Relaxed structures from a DFT study of one CO2 molecule in organosilicate glass (SiCOH) with CH2 as a quarter of its bridges (modelled as Si32C16O48H32)

They can include metastable forms, forms that only their symmetry keeps from distorting, and reference structures, such as a clean host or a free molecule. Many lattices were held, and may come from another functional. Learned potentials proposed many of the starting structures, and made any amorphous part.

A cell of the film with one added CO2 (17 C, 32 H, 50 O and 32 Si atoms), relaxed in r2SCAN+rVV10:
131
Lattice="12.08 0.0068 0.0927 0.0092 11.5785 -0.2185 0.0942 -0.2168 11.8765" pbc="T T T"
O 8.808 7.132 0.028
O 8.533 0.611 0.189
O 2.391 2.03 0.396
H 10.278 3.939 0.356
H 1.274 9.535 0.404
C 6.635 5.429 0.46
Si 8.49 5.631 0.655
O 11.211 7.976 0.712
H 3.867 6.677 0.751
Si 3.256 0.812 1.036
Si 1.523 3.268 0.991
O 4.727 1.321 1.414
H 2.481 8.949 1.545
C 1.45 9.31 1.454
Si 8.269 1.023 1.748
Si 11.398 1.46 1.678
O 7.144 2.214 1.713
O 1.082 6.524 1.835
C 4.014 6.453 1.819
Si 0.261 7.947 1.812
O 0.321 2.697 1.911
O 2.424 4.209 1.905
H 6.873 10.659 1.92
Si 5.546 5.379 1.976
O 11.978 0.058 2.254
O 5.169 3.818 2.294
H 4.242 7.409 2.309
O 2.536 0.268 2.384
Si 5.656 2.279 2.374
Si 2.413 5.744 2.4
C 9.104 5.791 2.427
H 9.654 6.74 2.421
Si 1.262 10.866 2.402
C 9.789 1.784 2.472
H 9.614 2.866 2.481
C 7.616 11.184 2.541
H 9.853 5.026 2.671
H 8.419 10.459 2.738
O 6.367 5.978 3.269
H 9.886 1.481 3.524
H 10.668 8.888 3.461
C 11.562 8.257 3.573
Si 7.893 5.844 3.828
O 2.282 5.613 4.017
H 11.243 7.314 4.037
O 1.134 10.554 3.995
C 5.695 1.612 4.097
H 4.802 10.235 4.151
Si 6.76 0.087 4.36
H 4.675 1.415 4.454
O 8.071 4.404 4.616
O 2.084 8.177 4.572
Si 0.711 9.097 4.605
H 6.213 9.29 4.577
H 6.08 2.419 4.737
H 7.894 8.176 4.675
C 5.714 10.248 4.772
C 8.161 7.198 5.09
Si 2.197 6.677 5.205
H 9.248 7.248 5.277
O 7.971 0.366 5.47
O 0.87 6.459 6.119
O 3.495 6.526 6.131
Si 8.367 4.122 6.179
H 0.56 1.798 6.266
H 0.83 3.536 6.434
O 9.976 4.002 6.433
C 0.143 9.226 6.357
H 11.207 9.645 6.492
Si 5.093 10.242 6.503
O 7.689 2.718 6.624
Si 8.359 1.243 6.766
O 4.806 3.859 6.825
Si 7.464 6.891 6.797
O 4.078 8.998 6.773
O 9.967 1.446 6.939
H 0.808 9.921 6.888
O 4.272 0.049 7.005
C 0.441 2.648 6.951
O 5.866 7.089 6.964
O 7.707 5.294 7.059
Si 4.326 7.446 7.157
Si 0.242 7.558 7.16
Si 10.713 2.858 7.351
O 10.873 6.979 7.628
H 8.545 8.891 7.688
O 6.243 10.132 7.675
C 5.049 4.057 7.95
O 7.846 0.58 8.13
C 8.286 7.91 8.104
O 2.921 1.83 8.313
O 1.22 7.672 8.445
Si 3.869 0.541 8.509
Si 1.417 2.413 8.501
O 3.805 7.146 8.669
Si 6.806 11.242 8.74
Si 9.754 7.091 8.799
O 10.374 3.21 8.924
H 7.551 8.089 8.898
H 10.613 10.386 9.016
O 3.012 10.914 8.969
O 1.668 3.896 9.12
O 5.288 4.249 9.079
H 9.956 0.439 9.212
O 9.291 5.609 9.271
C 5.411 0.77 9.521
O 0.597 1.431 9.505
H 5.788 1.799 9.461
Si 2.425 7.421 9.484
C 10.387 11.25 9.655
O 7.65 10.502 9.924
Si 10.209 4.468 9.963
O 10.468 7.885 10.037
O 11.657 5.219 10.118
Si 1.111 4.821 10.315
O 2.043 6.15 10.425
O 2.627 8.743 10.401
Si 2.495 10.359 10.389
Si 11.924 0.38 10.575
H 5.176 0.592 10.576
O 0.941 10.773 10.607
Si 9.011 10.784 10.813
H 8.852 3.172 11.541
C 9.52 4.041 11.617
Si 10.046 8.007 11.601
O 3.412 10.986 11.583
O 1.078 3.947 11.657
H 6.518 4.312 11.745
H 6.421 6.058 11.705
O 9.411 9.499 11.747
O 11.495 1.155 11.932

A cell of the film with one added CO2 (17 C, 32 H, 50 O and 32 Si atoms), relaxed in r2SCAN+rVV10:
131
Lattice="12.08 0.0068 0.0927 0.0092 11.5785 -0.2185 0.0942 -0.2168 11.8765" pbc="T T T"
O 8.755 7.133 0.031
O 8.543 0.622 0.217
H 10.295 3.967 0.345
O 2.409 2.03 0.377
H 1.247 9.524 0.38
C 6.627 5.358 0.464
Si 8.476 5.62 0.655
H 3.846 6.639 0.737
O 11.165 7.97 0.726
O 5.554 9.281 0.839
Si 3.262 0.804 1.02
Si 1.532 3.259 0.98
O 4.73 1.312 1.414
C 1.429 9.299 1.429
H 2.46 8.937 1.517
Si 11.404 1.458 1.669
O 7.141 2.211 1.741
Si 8.284 1.035 1.777
C 4.002 6.438 1.809
O 1.068 6.516 1.814
Si 0.241 7.938 1.803
O 0.344 2.678 1.908
O 2.425 4.204 1.896
Si 5.531 5.36 1.982
H 6.973 10.621 1.959
O 11.962 0.046 2.245
O 5.158 3.803 2.328
H 4.236 7.402 2.278
O 2.524 0.255 2.355
Si 5.649 2.262 2.392
H 9.639 2.902 2.436
Si 2.396 5.738 2.391
C 9.092 5.784 2.423
H 9.644 6.731 2.416
Si 1.251 10.854 2.38
C 9.805 1.819 2.466
C 7.674 11.192 2.582
H 9.837 5.017 2.67
H 8.507 10.512 2.812
O 6.354 5.983 3.26
H 9.91 1.555 3.528
H 10.664 8.864 3.475
C 11.565 8.24 3.575
Si 7.879 5.846 3.823
O 2.252 5.612 4.008
H 11.258 7.294 4.041
O 1.134 10.543 3.974
C 5.68 1.579 4.108
H 4.823 10.194 4.144
Si 6.767 0.067 4.377
H 4.66 1.361 4.452
O 8.042 4.407 4.614
O 2.092 8.176 4.567
Si 0.716 9.091 4.596
H 6.235 9.265 4.593
H 7.907 8.181 4.656
H 6.051 2.385 4.757
C 5.727 10.219 4.778
C 8.163 7.202 5.076
Si 2.214 6.678 5.199
H 9.252 7.238 5.257
O 7.956 0.36 5.504
O 3.547 6.512 6.075
H 0.545 1.83 6.239
Si 8.35 4.132 6.178
O 0.912 6.469 6.152
C 0.149 9.23 6.346
H 0.813 3.567 6.434
O 9.961 4.011 6.419
H 11.212 9.648 6.479
Si 5.09 10.229 6.505
O 7.675 2.726 6.624
Si 8.349 1.256 6.782
Si 7.475 6.909 6.79
O 4.073 8.987 6.787
O 9.958 1.458 6.942
C 0.424 2.67 6.935
H 0.813 9.929 6.873
O 4.262 0.038 6.978
O 5.884 7.123 6.968
O 7.714 5.314 7.057
Si 4.334 7.428 7.145
Si 0.252 7.571 7.169
Si 10.7 2.874 7.341
O 10.887 6.981 7.634
H 8.592 8.906 7.643
O 6.236 10.155 7.685
C 8.309 7.94 8.079
O 7.853 0.599 8.156
O 2.888 1.821 8.261
Si 3.852 0.549 8.474
Si 1.396 2.413 8.482
O 1.198 7.711 8.474
O 3.768 7.099 8.632
Si 6.787 11.274 8.745
Si 9.755 7.104 8.794
O 10.366 3.227 8.914
H 7.57 8.148 8.86
O 3.012 10.917 8.949
H 10.591 10.362 9.038
O 1.649 3.885 9.123
H 9.948 0.419 9.211
H 5.759 1.85 9.333
O 9.284 5.625 9.269
C 5.389 0.826 9.478
O 0.577 1.418 9.478
Si 2.421 7.417 9.477
C 10.373 11.237 9.665
Si 10.204 4.482 9.955
O 7.611 10.55 9.956
O 11.652 5.229 10.12
O 10.449 7.886 10.051
Si 1.103 4.819 10.314
O 2.037 6.149 10.424
O 2.659 8.74 10.392
Si 2.501 10.357 10.367
H 5.16 0.721 10.544
O 5.757 8.243 10.53
Si 11.921 0.371 10.564
O 0.946 10.767 10.59
Si 8.992 10.798 10.828
H 8.876 3.166 11.545
C 9.526 4.049 11.612
H 6.389 5.908 11.627
Si 10.005 8.005 11.608
C 5.709 8.661 11.619
O 3.425 10.985 11.557
O 1.072 3.944 11.656
O 9.356 9.491 11.75
H 6.556 4.18 11.835
O 11.506 1.154 11.922

A cell of the film with one added CO2 (17 C, 32 H, 50 O and 32 Si atoms), relaxed in r2SCAN+rVV10:
131
Lattice="12.08 0.0068 0.0927 0.0092 11.5785 -0.2185 0.0942 -0.2168 11.8765" pbc="T T T"
H 6.507 4.38 0.039
O 8.78 7.145 0.036
O 8.506 0.623 0.169
O 2.365 2.044 0.37
H 10.387 4.058 0.376
H 1.227 9.566 0.389
C 6.665 5.361 0.504
Si 8.517 5.638 0.676
O 11.185 7.985 0.722
H 3.89 6.673 0.76
Si 3.238 0.831 1.006
Si 1.502 3.283 0.972
O 4.705 1.358 1.385
C 1.432 9.33 1.431
H 2.466 8.969 1.492
Si 8.252 1.024 1.732
Si 11.387 1.464 1.674
O 7.125 2.215 1.717
O 1.088 6.544 1.823
C 4.025 6.453 1.831
Si 0.255 7.962 1.805
O 0.304 2.711 1.896
O 2.418 4.221 1.875
H 6.862 10.655 1.886
Si 5.556 5.381 2.013
O 11.972 0.075 2.278
H 4.246 7.412 2.319
O 2.532 0.281 2.36
Si 5.637 2.276 2.38
O 5.17 3.825 2.357
Si 2.41 5.749 2.39
C 9.129 5.821 2.441
H 9.667 6.776 2.429
Si 1.263 10.877 2.396
C 9.771 1.789 2.455
H 9.596 2.871 2.453
C 7.606 11.173 2.512
H 9.884 5.065 2.693
H 8.41 10.447 2.696
O 6.382 6.008 3.289
H 9.859 1.496 3.51
H 10.686 8.908 3.472
C 11.575 8.269 3.575
Si 7.914 5.868 3.836
O 2.261 5.602 4.006
H 11.253 7.328 4.039
O 1.169 10.55 3.988
C 5.665 1.566 4.085
H 4.819 10.179 4.12
Si 6.755 0.055 4.339
H 4.643 1.339 4.419
O 8.079 4.417 4.602
O 2.099 8.161 4.571
Si 0.737 9.098 4.602
H 6.235 9.254 4.571
H 6.028 2.364 4.748
H 7.953 8.191 4.705
C 5.724 10.208 4.752
C 8.197 7.202 5.109
Si 2.191 6.659 5.203
H 9.282 7.226 5.309
O 7.971 0.351 5.438
O 0.859 6.461 6.117
O 3.488 6.473 6.129
Si 8.355 4.114 6.164
H 0.538 1.798 6.254
H 0.799 3.536 6.432
O 9.957 3.996 6.444
C 0.166 9.236 6.352
H 11.236 9.669 6.483
Si 5.076 10.204 6.475
O 7.661 2.704 6.564
Si 8.333 1.232 6.741
O 4.051 8.965 6.723
Si 7.461 6.888 6.795
O 9.936 1.443 6.946
C 0.417 2.643 6.945
O 5.865 7.109 6.906
H 0.84 9.921 6.887
O 4.25 0.01 6.966
O 7.69 5.282 7.05
Si 4.32 7.42 7.135
Si 0.241 7.568 7.159
Si 10.693 2.849 7.359
O 10.862 7.01 7.625
H 8.497 8.885 7.716
O 6.212 10.095 7.661
O 7.8 0.558 8.089
C 8.263 7.895 8.122
O 2.893 1.795 8.258
O 1.213 7.672 8.447
Si 3.835 0.505 8.466
Si 1.404 2.398 8.486
O 3.805 7.173 8.655
Si 6.773 11.22 8.714
Si 9.749 7.098 8.803
O 10.379 3.206 8.933
H 7.525 8.05 8.919
O 2.974 10.885 8.935
H 10.582 10.398 8.994
O 1.676 3.868 9.121
H 9.934 0.455 9.208
O 5.649 4.989 9.198
C 6.521 4.225 9.323
O 9.29 5.612 9.273
H 5.747 1.758 9.397
C 5.367 0.736 9.485
O 0.586 1.419 9.496
O 7.365 3.43 9.485
Si 2.428 7.423 9.475
C 10.363 11.257 9.642
O 7.627 10.502 9.905
Si 10.221 4.473 9.959
O 10.455 7.888 10.046
O 11.67 5.234 10.063
Si 1.114 4.82 10.29
O 2.059 6.14 10.406
O 2.619 8.737 10.407
Si 2.476 10.352 10.37
H 5.135 0.576 10.543
Si 11.908 0.372 10.564
O 0.92 10.759 10.591
Si 8.985 10.792 10.797
H 8.981 3.166 11.62
O 1.045 3.966 11.646
C 9.594 4.076 11.648
Si 10.023 8.019 11.606
O 3.394 11.006 11.551
H 6.41 5.899 11.663
O 9.386 9.511 11.74
O 11.488 1.139 11.93

A cell of the film with one added CO2 (17 C, 32 H, 50 O and 32 Si atoms), relaxed in r2SCAN+rVV10:
131
Lattice="12.08 0.0068 0.0927 0.0092 11.5785 -0.2185 0.0942 -0.2168 11.8765" pbc="T T T"
O 9.304 9.675 -0.105
O 8.68 7.102 0.009
O 8.616 0.602 0.168
O 2.453 2.05 0.32
H 1.234 9.333 0.286
H 10.284 3.991 0.369
C 6.581 5.31 0.477
Si 8.428 5.59 0.647
O 11.111 7.813 0.678
H 3.861 6.622 0.782
Si 3.168 0.771 1.029
Si 1.536 3.235 0.959
C 1.299 9.216 1.366
Si 11.312 1.486 1.537
O 7.026 2.091 1.601
H 2.333 8.937 1.606
Si 8.263 1.02 1.704
O 4.578 1.187 1.659
O 0.337 2.607 1.844
O 1.047 6.433 1.768
C 3.987 6.378 1.848
Si 0.171 7.818 1.76
O 2.401 4.135 1.947
O 11.698 -0.018 2.036
Si 5.502 5.277 2.007
H 6.97 10.606 1.954
O 2.209 0.243 2.216
Si 0.973 10.797 2.217
H 9.545 2.985 2.293
O 5.118 3.717 2.329
C 9.738 1.911 2.361
Si 5.622 2.184 2.425
Si 2.366 5.682 2.395
C 9.051 5.743 2.413
H 9.526 6.731 2.424
H 4.221 7.325 2.354
C 7.724 11.162 2.533
H 9.864 5.037 2.625
H 8.568 10.476 2.691
O 6.337 5.848 3.302
H 9.883 1.686 3.427
H 10.519 8.646 3.407
C 11.459 8.089 3.525
Si 7.873 5.73 3.839
O 0.809 10.506 3.818
O 2.171 5.612 4.005
H 11.219 7.127 3.996
C 5.941 1.629 4.157
O 3.565 10.938 4.24
H 5.59 9.601 4.26
Si 6.963 0.07 4.394
H 6.589 2.434 4.537
O 1.968 8.201 4.507
Si 0.546 9.048 4.514
O 8.08 4.303 4.645
H 7.895 8.048 4.594
C 3.03 0.373 4.707
H 5.059 1.669 4.801
O 2.524 1.395 4.952
C 6.166 10.17 4.999
C 8.159 7.098 5.068
Si 2.134 6.713 5.16
H 9.245 7.142 5.254
H 7.038 9.554 5.256
O 8.241 0.421 5.398
O 3.482 6.573 6.012
O 0.857 6.487 6.138
H 0.573 1.934 6.194
Si 8.357 4.073 6.228
H 0.836 3.66 6.442
C 12.113 9.236 6.373
H 11.094 9.637 6.446
O 9.967 4.008 6.488
Si 5.178 10.234 6.555
O 7.733 2.655 6.707
O 4.09 9.029 6.666
Si 8.468 1.204 6.785
Si 7.428 6.843 6.765
H 0.706 9.959 6.754
C 0.47 2.744 6.924
O 5.839 7.093 6.889
O 4.395 0.079 7.007
O 10.054 1.445 7.037
O 7.648 5.249 7.06
Si 4.303 7.47 7.064
Si 0.194 7.594 7.143
Si 10.757 2.889 7.392
O 10.84 6.984 7.616
H 8.494 8.854 7.662
O 6.141 10.059 7.877
O 7.883 0.404 8.042
C 8.236 7.87 8.073
O 2.964 1.854 8.245
Si 1.457 2.429 8.446
O 1.16 7.763 8.433
Si 3.947 0.6 8.495
O 3.748 7.176 8.563
Si 9.706 7.064 8.773
Si 6.822 11.23 8.785
H 7.495 8.045 8.861
O 10.427 3.205 8.969
O 3.097 10.969 8.962
H 9.987 0.29 9.141
O 1.679 3.881 9.14
H 10.68 10.259 9.06
O 9.282 5.573 9.247
H 5.893 1.887 9.309
O 0.619 1.383 9.371
Si 2.398 7.459 9.422
C 5.494 0.881 9.496
C 10.431 11.158 9.637
Si 10.225 4.475 9.975
O 10.384 7.855 10.028
O 7.664 10.504 9.972
O 11.664 5.239 10.131
Si 1.122 4.836 10.307
O 2.647 8.77 10.344
O 2.038 6.182 10.365
Si 2.545 10.386 10.356
Si 11.951 0.385 10.497
H 5.266 0.817 10.566
O 1 10.829 10.598
Si 9.053 10.745 10.818
H 8.902 3.141 11.533
C 9.52 4.046 11.618
Si 9.956 7.943 11.59
O 3.461 10.967 11.573
O 1.115 3.982 11.665
H 6.326 5.893 11.686
O 11.489 1.258 11.787
H 6.503 4.152 11.816

A cell of the film with one added CO2 (17 C, 32 H, 50 O and 32 Si atoms), relaxed in r2SCAN+rVV10:
131
Lattice="12.08 0.0068 0.0927 0.0092 11.5785 -0.2185 0.0942 -0.2168 11.8765" pbc="T T T"
O 9.277 9.719 -0.068
H 6.419 4.333 0.008
O 8.632 7.14 0.036
O 8.599 0.65 0.229
H 1.013 9.481 0.274
O 2.404 2.074 0.352
H 10.291 4.057 0.388
C 6.568 5.298 0.509
Si 8.408 5.621 0.673
O 11.059 7.826 0.708
H 3.861 6.623 0.774
Si 3.152 0.811 1.049
Si 1.514 3.289 0.967
C 1.219 9.297 1.329
H 2.272 9.005 1.404
O 4.577 1.249 1.627
Si 11.294 1.563 1.563
O 7.02 2.138 1.695
Si 8.251 1.061 1.769
C 3.982 6.406 1.847
O 1.048 6.502 1.768
Si 0.143 7.87 1.766
O 0.305 2.699 1.865
O 2.391 4.189 1.943
Si 5.488 5.304 2.039
H 6.964 10.636 1.987
O 11.709 0.074 2.071
Si 0.964 10.859 2.248
O 2.243 0.265 2.275
H 9.511 3.033 2.337
H 4.227 7.364 2.32
C 9.726 1.964 2.405
O 5.106 3.753 2.415
Si 2.358 5.736 2.395
C 9.031 5.768 2.441
Si 5.591 2.212 2.478
H 9.515 6.752 2.453
O 4.399 9.718 2.453
C 7.709 11.19 2.579
H 9.839 5.055 2.651
H 8.554 10.507 2.743
O 6.319 5.911 3.32
H 10.5 8.672 3.433
C 3.953 10.251 3.397
H 9.89 1.745 3.47
C 11.447 8.123 3.542
O 0.79 10.543 3.837
Si 7.849 5.767 3.866
O 2.152 5.659 4.006
H 11.218 7.156 4.006
C 5.762 1.546 4.195
O 3.542 10.784 4.347
Si 6.948 0.102 4.436
O 1.959 8.245 4.511
Si 0.529 9.09 4.529
H 5.93 9.417 4.479
H 4.776 1.321 4.619
H 7.888 8.093 4.615
O 8.023 4.338 4.68
H 6.163 2.365 4.81
C 8.148 7.141 5.087
Si 2.114 6.754 5.167
C 6.3 10.188 5.165
H 9.235 7.177 5.273
O 8.23 0.577 5.373
H 7.235 9.77 5.567
O 3.458 6.612 6.024
O 0.831 6.534 6.139
H 0.55 1.93 6.2
Si 8.324 4.117 6.259
H 0.808 3.668 6.423
C 12.104 9.279 6.389
O 9.94 4.03 6.491
H 11.087 9.686 6.464
Si 5.175 10.269 6.635
O 4.079 9.065 6.66
Si 8.423 1.263 6.816
O 7.691 2.718 6.789
Si 7.416 6.896 6.782
H 0.705 9.999 6.762
C 0.448 2.756 6.916
O 5.822 7.13 6.891
O 4.413 0.125 7.038
O 10.006 1.481 7.102
O 7.645 5.307 7.093
Si 4.288 7.509 7.072
Si 0.175 7.638 7.156
Si 10.734 2.923 7.406
O 10.82 7.037 7.639
H 8.473 8.914 7.694
O 7.807 0.381 8.002
O 6.049 10.069 8.016
C 8.213 7.926 8.094
O 2.945 1.905 8.252
Si 1.435 2.473 8.449
O 1.147 7.793 8.442
Si 3.935 0.656 8.511
O 3.738 7.226 8.574
Si 9.683 7.117 8.794
Si 6.779 11.273 8.837
H 7.47 8.093 8.882
O 10.436 3.271 8.981
O 3.079 11.028 8.977
O 1.641 3.94 9.118
H 10.64 10.329 9.089
H 9.944 0.359 9.191
H 5.878 1.958 9.315
O 9.266 5.625 9.269
O 0.596 1.442 9.389
Si 2.388 7.506 9.432
C 5.474 0.958 9.525
C 10.4 11.224 9.677
Si 10.219 4.534 9.993
O 7.648 10.579 10.018
O 10.346 7.907 10.057
O 11.653 5.308 10.151
Si 1.11 4.887 10.306
O 2.621 8.82 10.349
O 2.038 6.224 10.372
Si 2.521 10.436 10.366
Si 11.929 0.447 10.519
H 5.243 0.92 10.596
O 0.975 10.883 10.599
Si 9.034 10.802 10.868
H 8.919 3.18 11.557
C 9.522 4.095 11.637
Si 9.912 7.981 11.619
O 3.427 11.011 11.589
O 1.113 4.02 11.654
H 6.296 5.848 11.687
O 11.475 1.321 11.812

A cell of the film with one added CO2 (17 C, 32 H, 50 O and 32 Si atoms), relaxed in r2SCAN+rVV10:
131
Lattice="11.8382 0.1619 0.2626 0.1612 11.999 0.07 0.2624 0.0721 12.0268" pbc="T T T"
C 9.441 9.121 0.259
O 8.084 4.058 0.474
H 9.877 10.005 0.745
O 4.812 1.425 0.816
H 1.42 0.961 0.885
O 8.353 6.604 0.937
O 2.411 9.836 0.989
H 7.453 11.523 1.036
H 4.119 3.852 1.397
Si 8.545 8.104 1.566
Si 5.918 9.693 1.556
H 7.3 2.483 1.741
Si 8.064 5.173 1.658
C 6.72 11.338 1.829
O 7.056 8.618 1.978
Si 5.625 0.885 2.136
H 1.099 4.834 2.149
O 6.616 5.117 2.379
C 4.087 4.056 2.474
H 10.317 4.811 2.457
H 2.531 7.363 2.481
O 4.608 9.525 2.496
Si 2.989 9.674 2.487
C 6.7 2.281 2.635
H 3.92 5.143 2.572
H 7.315 11.157 2.741
H 0.256 3.439 2.845
O 11.365 10.877 2.775
O 2.351 1.694 2.911
H 10.577 8.277 2.909
C 1.037 4.185 3.032
C 9.353 4.952 2.967
H 1.125 8.27 3.023
Si 5.829 3.862 3.137
C 9.534 8.024 3.147
C 2.211 8.169 3.158
Si 2.636 3.275 3.297
O 2.562 11.034 3.274
O 4.62 0.522 3.386
H 7.395 1.981 3.425
H 9.181 4.041 3.556
C 11.465 11.743 3.554
Si 3.029 0.437 3.721
H 9.181 8.828 3.808
Si 9.642 6.421 4.097
O 11.374 0.614 4.262
Si 0.623 5.166 4.534
O 11.188 6.315 4.622
O 3.014 3.293 4.893
O 1.901 6.075 4.939
Si 2.472 7.586 4.869
C 6.037 4.103 4.987
H 6.87 0.757 5.111
H 7.01 4.619 5.053
H 5.291 4.839 5.328
O 4.044 7.535 5.283
O 8.673 6.396 5.424
C 2.676 0.58 5.508
H 1.602 0.393 5.638
H 8.236 1.768 5.606
O 0.321 4.139 5.761
H 8.901 10.63 5.845
C 7.273 1.354 5.941
O 1.697 8.561 5.903
Si 3.118 2.242 6.136
O 6.511 7.664 6.142
H 3.361 11.784 6.111
Si 6.132 2.778 6.299
Si 4.975 7.968 6.522
O 4.637 2.244 6.693
Si 7.894 7.026 6.697
H 9.995 11.618 6.792
O 4.747 9.535 6.85
C 9.113 10.961 6.875
Si 0.972 3.977 7.228
O 11.184 9.047 7.243
O 2.093 2.811 7.267
Si 0.93 8.927 7.267
O 8.743 8.191 7.411
Si 7.748 12.136 7.375
O 6.757 3.427 7.66
O 1.67 5.369 7.694
O 1.331 10.45 7.676
O 6.324 11.41 7.665
O 7.565 5.914 7.825
Si 9.7 9.445 7.769
O 4.567 7.152 7.851
Si 5.054 10.541 8.088
O 1.33 7.863 8.433
O 3.729 11.425 8.354
O 11.613 3.809 8.53
Si 6.891 4.682 8.64
O 8.052 0.851 8.702
Si 2.19 11.17 8.86
Si 1.6 6.351 8.986
O 1.457 0.646 9.19
O 5.411 5.081 9.19
Si 4.592 6.468 9.312
H 3.904 2.251 9.415
O 9.825 9.64 9.388
O 5.361 9.74 9.445
O 3.045 6.273 9.753
O 7.801 4.284 9.906
Si 11.661 4.112 10.134
H 11.19 6.478 10.193
H 2.736 9.187 10.204
Si 7.69 0.712 10.268
C 2.11 10.077 10.326
C 12.108 5.903 10.39
O 5.346 7.366 10.428
O 7.607 8.78 10.387
H 1.073 9.732 10.444
O 6.096 0.736 10.499
Si 1.812 1.6 10.501
C 3.594 2.154 10.465
O 0.908 2.952 10.53
Si 6.007 8.83 10.6
Si 8.883 9.74 10.716
O 10.227 3.774 10.765
H 3.657 3.159 10.901
O 8.426 11.298 10.903
Si 8.668 3.541 11.04
O 8.361 1.946 11.076
H 0.543 5.928 11.173
Si 4.723 0.992 11.332
O 4.148 11.555 11.571
Si 2.63 10.995 11.816
H 0.358 0.288 11.981
C 1.432 0.518 11.975
H 10.561 8.556 12.015
O 5.719 9.411 12.065

A cell of the film with one added CO2 (17 C, 32 H, 50 O and 32 Si atoms), relaxed in r2SCAN+rVV10:
131
Lattice="11.8382 0.1619 0.2626 0.1612 11.999 0.07 0.2624 0.0721 12.0268" pbc="T T T"
C 9.416 9.144 0.265
O 8.068 4.079 0.479
O 4.797 1.447 0.828
H 9.852 10.028 0.75
H 1.4 0.985 0.888
O 8.336 6.625 0.943
O 2.39 9.86 0.995
H 7.428 11.541 1.04
H 4.108 3.881 1.399
Si 8.522 8.125 1.573
Si 5.894 9.712 1.563
H 7.283 2.501 1.747
Si 8.05 5.194 1.663
C 6.698 11.355 1.837
O 7.031 8.635 1.984
Si 5.608 0.904 2.147
H 1.076 4.854 2.148
O 6.604 5.137 2.387
C 4.074 4.083 2.477
H 10.305 4.836 2.458
H 2.472 7.395 2.486
O 4.583 9.546 2.503
Si 2.965 9.699 2.494
C 6.685 2.301 2.643
H 3.91 5.17 2.578
H 7.299 11.173 2.745
H 0.241 3.456 2.85
O 11.339 10.918 2.772
O 2.341 1.721 2.907
H 10.552 8.309 2.919
C 1.02 4.207 3.033
C 9.341 4.974 2.97
Si 5.815 3.883 3.143
H 1.09 8.321 3.058
C 9.51 8.048 3.155
C 2.178 8.203 3.172
Si 2.622 3.302 3.297
O 2.542 11.063 3.276
O 4.603 0.544 3.399
H 7.382 2.003 3.433
C 11.443 11.802 3.53
H 9.171 4.062 3.558
Si 3.009 0.465 3.726
H 9.149 8.846 3.819
Si 9.626 6.442 4.101
O 11.357 0.689 4.218
Si 0.606 5.188 4.534
O 11.173 6.34 4.624
O 2.999 3.32 4.893
O 1.887 6.095 4.938
Si 2.453 7.607 4.877
C 6.021 4.124 4.993
H 6.856 0.776 5.116
H 6.994 4.64 5.06
H 5.274 4.859 5.335
O 4.028 7.556 5.284
O 8.658 6.415 5.428
C 2.639 0.614 5.509
H 1.559 0.453 5.622
H 8.221 1.789 5.612
O 0.302 4.161 5.762
C 7.258 1.374 5.947
O 1.685 8.574 5.923
H 8.898 10.659 5.85
Si 3.099 2.27 6.137
O 6.491 7.676 6.148
H 3.298 11.808 6.122
Si 6.115 2.797 6.303
Si 4.956 7.987 6.526
O 4.62 2.261 6.691
Si 7.877 7.043 6.701
H 9.985 11.643 6.81
O 4.734 9.555 6.853
C 9.102 10.985 6.883
Si 0.953 4.006 7.23
Si 7.572 0.158 7.311
O 2.083 2.849 7.271
Si 0.913 8.948 7.282
O 11.167 9.06 7.257
O 8.722 8.213 7.412
O 6.737 3.446 7.666
O 1.639 5.405 7.693
O 1.31 10.474 7.682
O 6.311 11.428 7.67
O 7.554 5.93 7.83
Si 9.682 9.464 7.775
O 4.541 7.175 7.856
Si 5.038 10.562 8.091
O 3.713 11.446 8.351
O 11.597 3.83 8.534
O 1.313 7.892 8.454
Si 6.874 4.702 8.645
O 8.034 0.873 8.708
Si 2.175 11.195 8.863
Si 1.578 6.375 8.995
O 1.447 0.673 9.192
O 5.395 5.106 9.193
Si 4.569 6.489 9.315
H 3.891 2.292 9.433
O 9.8 9.659 9.395
O 5.341 9.763 9.451
O 3.024 6.284 9.758
O 7.781 4.301 9.912
Si 11.642 4.132 10.137
H 11.169 6.498 10.203
H 2.722 9.214 10.209
Si 7.669 0.734 10.274
C 2.096 10.104 10.33
C 12.088 5.923 10.397
O 5.319 7.389 10.433
O 7.583 8.797 10.394
H 1.06 9.758 10.446
O 6.075 0.764 10.504
Si 1.796 1.624 10.507
C 3.576 2.183 10.48
O 0.89 2.975 10.534
Si 5.982 8.851 10.607
Si 8.858 9.759 10.722
O 10.209 3.793 10.768
H 3.634 3.184 10.927
O 8.399 11.317 10.907
Si 8.65 3.559 11.046
O 8.343 1.964 11.083
H 0.523 5.944 11.182
Si 4.706 1.018 11.343
O 4.131 11.581 11.582
Si 2.613 11.019 11.821
H 0.339 0.311 11.982
C 1.413 0.542 11.978
H 10.536 8.578 12.022
O 5.695 9.432 12.072
